Relaxed structures from a DFT study of an O vacancy near the interface of SiO2 on the polar faces of 4H-SiC

They can include metastable forms and reference structures, such as a clean host or a free molecule. Learned potentials proposed many of the starting structures, and made any amorphous part.

A periodic cell (C182H16O125Si240), relaxed in HSE06:
563
Lattice="10.6704 11.089 0 -11.524 11.089 0 -0.8096 0.6209 25.9901" pbc="T T T"
C 4.037 4.639 0.49
C 0.847 5.318 0.518
C 3.634 15.724 0.515
C -7.928 7.63 0.639
C 3.175 7.643 0.613
C -4.946 6.869 0.723
C 6.163 6.863 0.717
C -2.823 9.037 0.721
C 8.277 9.033 0.719
C -3.56 12.14 0.744
C 7.541 12.142 0.737
C -6.591 12.729 0.655
C 4.508 12.726 0.667
C 0.547 16.391 0.737
C 1.879 2.396 0.76
C 0.184 8.291 0.823
C -5.791 9.823 0.796
C 5.308 9.821 0.798
C -8.777 10.571 0.774
C 2.317 10.577 0.778
C -0.671 11.206 0.785
C 10.425 11.199 0.789
C 1.458 13.477 0.782
C -1.511 14.145 0.805
C -4.5 14.985 0.785
C 6.603 14.982 0.799
C -2.335 17.156 0.821
C -0.242 19.38 0.82
C -1.098 3.028 0.869
C -1.932 6.073 0.864
Si 2.674 5.856 1.065
Si -7.902 13.993 1.235
Si 3.2 13.99 1.25
Si 2.327 16.944 1.183
Si 0.59 3.622 1.334
Si -6.223 8.092 1.347
Si 4.879 8.087 1.344
Si 1.897 8.83 1.346
Si -4.063 10.332 1.286
Si 7.037 10.331 1.282
Si -5.803 16.223 1.296
Si 5.307 16.222 1.309
Si -2.373 4.318 1.431
Si -0.236 6.581 1.445
Si -3.252 7.33 1.371
Si -1.115 9.504 1.395
Si 4.037 11.049 1.379
Si -7.062 11.05 1.374
Si -10.067 11.762 1.393
Si 1.031 11.76 1.403
Si -4.929 13.269 1.36
Si 6.172 13.267 1.363
Si 0.179 14.674 1.404
Si -2.792 15.412 1.402
Si -0.65 17.674 1.45
Si -3.665 18.412 1.363
Si 1.469 19.914 1.355
Si -1.541 20.588 1.397
Si 9.197 12.438 1.537
Si -1.892 12.458 1.513
C 2.727 5.848 3.07
C 2.323 16.936 3.134
C 0.619 3.634 3.231
C -3.227 7.325 3.25
C -6.223 8.078 3.228
C 4.876 8.076 3.221
C 1.906 8.811 3.233
C -4.065 10.317 3.202
C 7.035 10.316 3.201
C -7.063 11.042 3.25
C -4.932 13.244 3.243
C 6.167 13.241 3.248
C -7.907 13.993 3.159
C 3.193 13.991 3.175
C -5.805 16.203 3.193
C 5.298 16.204 3.208
C -3.648 18.41 3.242
C 1.477 19.9 3.241
C -2.37 4.357 3.293
C -0.221 6.577 3.296
C -1.099 9.526 3.271
C 4.035 11.04 3.254
C -10.057 11.766 3.267
C 1.04 11.762 3.277
C -1.924 12.481 3.345
C 0.19 14.702 3.278
C -2.793 15.449 3.272
C -0.648 17.663 3.301
C -1.525 20.611 3.274
C 9.17 12.471 3.361
Si 2.334 4.14 3.801
Si 4.429 6.341 3.799
Si 1.496 7.075 3.842
Si -4.509 8.577 3.846
Si 6.59 8.574 3.839
Si -6.22 14.48 3.842
Si 1.913 15.219 3.83
Si 4.019 17.435 3.832
Si 0.21 1.913 3.91
Si -0.654 4.851 3.894
Si -3.665 5.599 3.869
Si -1.518 7.808 3.893
Si -7.493 9.313 3.872
Si 3.605 9.311 3.869
Si 0.618 10.029 3.887
Si 8.724 10.748 3.916
Si -2.373 10.754 3.908
Si -5.355 11.523 3.868
Si 5.744 11.52 3.87
Si -8.341 12.276 3.859
Si 2.757 12.272 3.867
Si -0.219 12.988 3.932
Si -3.229 13.725 3.897
Si 7.867 13.722 3.907
Si 4.882 14.479 3.852
Si -1.082 15.936 3.9
Si -4.094 16.687 3.856
Si 1.07 18.165 3.858
Si -1.943 18.894 3.897
Si 0.19 21.122 3.887
C 2.341 4.132 5.719
C 4.444 6.344 5.712
C 1.494 7.076 5.74
C -4.511 8.57 5.742
C 6.587 8.567 5.737
C -6.215 14.472 5.74
C 1.915 15.218 5.739
C -4.087 16.687 5.746
C 4.024 17.436 5.734
C 0.201 1.908 5.788
C -0.656 4.852 5.771
C -3.66 5.6 5.756
C -1.514 7.81 5.773
C -7.492 9.308 5.764
C 3.605 9.307 5.761
C 0.62 10.032 5.778
C -2.376 10.757 5.785
C 8.722 10.753 5.791
C -5.356 11.509 5.757
C 5.742 11.508 5.76
C -8.341 12.267 5.759
C 2.756 12.265 5.766
C -0.228 12.989 5.803
C -3.23 13.723 5.774
C 7.866 13.722 5.782
C 4.884 14.472 5.75
C -1.084 15.941 5.776
C 1.066 18.166 5.751
C -1.941 18.898 5.776
C 0.193 21.123 5.778
Si 0.641 3.635 6.376
Si -2.371 4.364 6.375
Si 2.759 5.846 6.375
Si -0.216 6.581 6.367
Si -3.235 7.331 6.366
Si -6.215 8.071 6.374
Si 4.88 8.066 6.364
Si 1.907 8.799 6.388
Si -1.088 9.533 6.401
Si -4.085 10.281 6.4
Si 7.012 10.278 6.401
Si -7.062 11.031 6.391
Si 4.035 11.028 6.393
Si -10.044 11.764 6.4
Si 1.054 11.759 6.407
Si -1.948 12.487 6.389
Si 9.152 12.487 6.386
Si -4.942 13.23 6.377
Si 6.156 13.228 6.384
Si -7.915 13.988 6.38
Si 3.185 13.984 6.391
Si 0.212 14.72 6.385
Si -2.8 15.453 6.374
Si -5.802 16.204 6.352
Si 5.299 16.203 6.365
Si 2.334 16.936 6.387
Si -0.644 17.669 6.374
Si -3.663 18.418 6.362
Si 1.479 19.891 6.392
Si -1.514 20.621 6.404
C -0.212 6.585 8.243
C -3.237 7.337 8.239
C -2.795 15.449 8.249
C -5.801 16.205 8.236
C 5.297 16.203 8.246
C -0.639 17.673 8.248
C -3.664 18.424 8.236
C 0.645 3.632 8.254
C -2.367 4.36 8.251
C 2.758 5.844 8.273
C -6.212 8.067 8.267
C 4.884 8.065 8.26
C -9.191 8.8 8.28
C 1.906 8.799 8.277
C -1.087 9.538 8.283
C -4.085 10.283 8.289
C 7.012 10.281 8.289
C -7.064 11.025 8.286
C 4.033 11.023 8.288
C -10.046 11.763 8.289
C 1.051 11.761 8.294
C -1.949 12.483 8.259
C 9.151 12.482 8.256
C -4.945 13.219 8.258
C 6.152 13.217 8.263
C -7.913 13.978 8.279
C 3.186 13.977 8.288
C 0.217 14.72 8.26
C 2.331 16.933 8.282
C -1.513 20.626 8.285
Si -1.056 3.108 8.846
Si -1.934 6.118 8.823
Si -1.485 14.197 8.849
Si 6.564 14.949 8.836
Si -4.535 14.95 8.831
Si -2.362 17.207 8.823
Si 1.052 5.349 8.906
Si -4.934 6.834 8.889
Si -7.909 7.568 8.917
Si 3.188 7.567 8.912
Si 0.198 8.303 8.899
Si -2.802 9.049 8.903
Si -5.79 9.787 8.922
Si 5.307 9.785 8.921
Si -8.767 10.526 8.914
Si 2.331 10.524 8.915
Si -11.761 11.269 8.907
Si -0.665 11.269 8.909
Si -3.651 12.01 8.916
Si 7.448 12.009 8.915
Si -6.644 12.744 8.936
Si 4.454 12.742 8.942
Si -9.615 13.493 8.92
Si 1.482 13.492 8.926
Si -7.492 15.7 8.912
Si 3.606 15.699 8.92
Si 0.625 16.437 8.912
Si -5.362 17.922 8.884
Si -0.229 19.391 8.902
Si -3.228 20.137 8.903
C -1.044 3.094 10.705
C -1.935 6.122 10.669
C -1.472 14.183 10.707
C -4.542 14.938 10.68
C 6.555 14.937 10.684
C -2.362 17.21 10.669
C 1.051 5.343 10.814
C -4.932 6.831 10.783
C -7.905 7.568 10.82
C 3.192 7.568 10.816
C 0.193 8.296 10.788
C -2.803 9.046 10.795
C -5.789 9.785 10.824
C 5.308 9.784 10.824
C -8.77 10.525 10.801
C 2.327 10.524 10.803
C -11.766 11.275 10.796
C -0.669 11.275 10.798
C -3.647 12.013 10.823
C 7.451 12.012 10.824
C -9.616 13.5 10.825
C 1.48 13.499 10.83
C -7.487 15.699 10.817
C 3.61 15.698 10.824
C 0.625 16.431 10.819
C -5.36 17.92 10.779
C -0.233 19.384 10.79
C -3.229 20.135 10.795
C -6.645 12.741 10.864
C 4.452 12.739 10.869
Si -2.365 4.355 11.088
Si -2.793 15.444 11.087
Si -5.327 5.093 11.387
Si 2.764 5.844 11.448
Si -0.258 6.561 11.392
Si -3.216 7.3 11.384
Si -9.201 8.8 11.416
Si 1.896 8.799 11.415
Si -1.085 9.543 11.392
Si -4.078 10.281 11.437
Si 7.019 10.28 11.437
Si -10.053 11.766 11.404
Si 1.044 11.764 11.407
Si -4.92 13.255 11.446
Si 6.178 13.254 11.449
Si -5.754 16.183 11.383
Si -0.685 17.65 11.394
Si -3.643 18.388 11.383
Si -1.511 20.632 11.392
Si -1.511 1.426 11.451
Si 0.603 3.622 11.452
Si -6.197 8.061 11.462
Si 4.9 8.06 11.46
Si -7.077 11 11.477
Si 4.021 10.998 11.48
Si -1.938 12.515 11.452
Si -7.924 13.992 11.495
Si 3.173 13.99 11.502
Si 0.175 14.71 11.456
Si 2.337 16.933 11.453
C -2.359 4.337 12.81
C -2.786 15.426 12.81
C -5.28 5.08 13.265
C -0.286 6.53 13.291
C -3.197 7.267 13.277
C -9.22 8.795 13.289
C 1.877 8.794 13.289
C -1.082 9.556 13.26
C -4.078 10.279 13.324
C 7.018 10.279 13.325
C -10.049 11.766 13.26
C 1.048 11.765 13.264
C -5.708 16.169 13.261
C -0.713 17.618 13.293
C -3.625 18.356 13.276
C -1.509 20.646 13.259
C -1.516 1.451 13.426
C 0.562 3.625 13.403
C 2.784 5.857 13.351
C -6.179 8.054 13.403
C 4.918 8.053 13.401
C -7.079 10.98 13.4
C 4.018 10.979 13.404
C -1.943 12.54 13.427
C -4.904 13.266 13.376
C 6.193 13.266 13.379
C 0.135 14.713 13.408
C 2.356 16.947 13.356
C -7.943 14.01 13.456
C 3.153 14.009 13.463
Si -0.904 4.791 13.838
Si -3.46 5.435 13.786
Si -1.502 7.812 13.839
Si -1.333 15.88 13.84
Si -3.888 16.524 13.784
Si -1.93 18.901 13.838
Si -2.742 2.88 13.868
Si -6.543 6.297 13.918
Si 4.554 6.296 13.915
Si 1.42 7.069 13.888
Si -10.481 10.045 13.877
Si 0.616 10.043 13.879
Si -2.369 10.772 13.925
Si 8.728 10.773 13.926
Si -3.17 13.969 13.868
Si 0.992 18.16 13.89
Si 0.223 1.872 13.987
Si 2.245 4.195 14.033
Si -4.434 8.525 13.955
Si 6.663 8.524 13.954
Si -7.544 9.214 14.03
Si 3.554 9.213 14.031
Si -5.355 11.519 13.961
Si 5.742 11.518 13.963
Si -8.365 12.236 13.957
Si 2.731 12.233 13.965
Si -0.204 12.959 13.992
Si -6.177 14.503 13.953
Si 4.921 14.503 13.957
Si 1.817 15.284 14.04
C -2.378 4.405 15.126
C -2.808 15.494 15.126
H 1.261 7.138 15.336
H 0.831 18.232 15.337
O -6.305 6.16 15.546
O 4.792 6.158 15.543
O -1.558 7.939 15.469
O -10.429 10.213 15.521
O 0.665 10.206 15.524
O -1.985 19.028 15.468
O 0.424 1.655 15.648
O 1.989 4.484 15.648
O -4.104 8.558 15.585
O 6.992 8.557 15.584
O -7.775 8.937 15.647
O 3.322 8.935 15.648
O -2.362 10.507 15.555
O 8.734 10.507 15.555
O -5.455 11.535 15.577
O 5.64 11.536 15.579
O -8.575 12.117 15.586
O 2.518 12.108 15.595
O -6.012 14.716 15.583
O 5.084 14.717 15.587
O -0.004 12.738 15.652
O 1.56 15.572 15.655
Si -2.609 8.997 16.12
Si -3.037 20.085 16.12
H -2.394 4.445 16.212
Si -9.999 11.631 16.212
Si 1.094 11.621 16.22
H -2.826 15.534 16.211
Si -6.342 15.999 16.511
Si 4.755 16.002 16.513
H -0.71 1.756 17.083
Si 2.396 5.131 17.083
O 2.44 6.745 17.082
Si -8.03 8.244 17.106
Si 3.073 8.241 17.108
Si -5.306 11.833 17.142
Si 5.789 11.836 17.144
H -1.131 12.854 17.077
Si 1.968 16.223 17.09
O 2.009 17.837 17.082
O -4.075 12.855 17.336
O 7.016 12.863 17.335
O -7.65 15.655 17.393
O 3.448 15.66 17.397
O -4.832 5.274 17.649
O -5.26 16.359 17.648
O -2.345 8.935 17.687
O -6.64 12.545 17.735
O 4.453 12.544 17.74
O -2.773 20.02 17.686
O -6.576 8.186 17.794
O 4.529 8.185 17.791
O -9.879 11.488 17.812
O 1.204 11.47 17.822
O -1.087 1.535 17.943
O -5.037 10.399 17.855
O 6.064 10.402 17.857
O -1.503 12.636 17.941
O -9.03 9.092 18.057
O 2.077 9.085 18.064
O 1.501 4.583 18.312
O 1.078 15.68 18.325
Si -2.914 13.234 18.391
Si 8.178 13.237 18.391
O -2.38 3.769 18.523
O -2.818 14.856 18.524
Si -5.528 9.065 18.634
Si 5.574 9.067 18.635
O -2.156 6.469 18.708
O -2.582 17.559 18.723
Si -2.715 7.977 18.928
Si -9.625 10.317 18.931
Si 1.473 10.303 18.944
Si -3.138 19.069 18.934
O -4.325 8.064 19.031
O -4.748 19.157 19.039
Si -6.984 13.299 19.131
Si 4.117 13.303 19.135
Si -5.228 5.034 19.243
Si -5.661 16.122 19.241
O -8.549 13.675 19.253
O 2.555 13.689 19.265
O -6.064 14.572 19.408
O 5.044 14.572 19.407
Si -2.409 5.067 19.492
Si -2.842 16.151 19.496
Si 1.876 3.696 19.629
Si 1.455 14.797 19.645
H -6.276 5.934 19.715
O 0.082 9.982 19.692
H -6.707 17.026 19.709
O -0.362 21.113 19.657
O -3.329 12.521 19.784
O 7.751 12.538 19.787
O -6.233 9.555 19.987
O 4.863 9.556 19.985
O -3.887 5.222 20.13
O -4.321 16.309 20.131
O 0.512 3.009 20.167
O -8.587 10.652 20.15
O 2.514 10.654 20.156
O 0.097 14.099 20.181
O -2.061 8.578 20.261
O -6.572 12.25 20.277
O 4.528 12.254 20.282
O -2.479 19.684 20.259
O -1.323 4.854 20.662
Si -7.04 10.763 20.664
Si 4.062 10.765 20.666
O -1.758 15.926 20.664
Si -1.008 9.649 20.838
Si -1.433 20.774 20.817
O 2.452 4.632 20.852
O 2.012 15.734 20.873
Si -0.517 3.593 21.289
O -1.839 10.946 21.333
O 9.247 10.97 21.324
Si -2.835 12.227 21.287
Si 8.247 12.247 21.289
Si -0.941 14.676 21.294
O -1.558 2.458 21.742
O 1.084 6.676 21.732
O -1.966 13.523 21.74
O 0.643 17.773 21.771
Si 1.671 5.218 22.149
O -0.278 8.938 22.102
O -0.658 20.09 22.065
O -6.577 10.681 22.215
O 4.527 10.68 22.215
O -4.166 12.01 22.207
O 6.921 12.029 22.215
Si 1.237 16.319 22.178
O 0.443 4.187 22.467
O -0.007 15.294 22.486
Si 0.326 7.627 22.797
Si -0.215 18.717 22.766
Si -5.467 11.517 23.064
Si 5.627 11.517 23.074
O -1.532 17.876 23.23
O 2.515 5.459 23.512
O 2.12 16.555 23.513
O -0.777 6.733 23.565
O -6.291 12.645 23.848
O 4.786 12.622 23.873
O 1.368 7.986 23.962
O 0.742 19.012 24.044
O -2.678 15.547 24.126
O -7.367 14.793 24.236
O -1.855 4.497 24.324
O -6.016 6.005 24.331
O -7.146 8.199 24.293
O -4.393 8.232 24.329
O 4.05 8.312 24.297
O -4.926 10.633 24.291
O 6.185 10.631 24.292
O -1.755 13.122 24.346
O 3.756 14.797 24.254
O -6.478 17.119 24.31
O -4.787 19.315 24.316
O -1.311 2.013 24.35
O -8.7 10.126 24.357
O 2.457 10.219 24.372
O -2.377 10.38 24.369
O -11.084 11.235 24.361
O 0.012 11.247 24.358
O -8.889 12.681 24.381
O 2.175 12.744 24.402
O -2.79 21.452 24.364
Si -1.916 16.96 24.497
Si -7.845 16.258 24.607
Si 3.269 16.26 24.621
Si -5.769 7.521 24.848
Si 5.36 7.529 24.845
Si -8.644 8.571 24.781
Si 2.555 8.664 24.779
Si -7.431 13.295 24.76
Si 3.658 13.303 24.775
Si -1.181 5.908 24.88
Si -3.773 9.672 24.858
Si 7.337 9.668 24.854
Si -9.585 11.329 24.924
Si 1.506 11.374 24.933
Si -1.455 11.63 24.915
Si 9.647 11.612 24.919
Si -2.211 3.119 25.129
Si -2.718 14.211 25.072
O -0.509 16.751 25.317
O -2.486 6.733 25.438
O -4.069 13.233 25.358
O 7.066 13.249 25.358
O -2.95 17.842 25.382
H 1.014 3 25.653
H -4.833 4.505 25.695
H -0.651 8.868 25.718
H -6.629 10.453 25.693
H 4.478 10.465 25.697
H 0.565 14.108 25.679
H -5.273 15.586 25.681
H -1.074 19.956 25.716
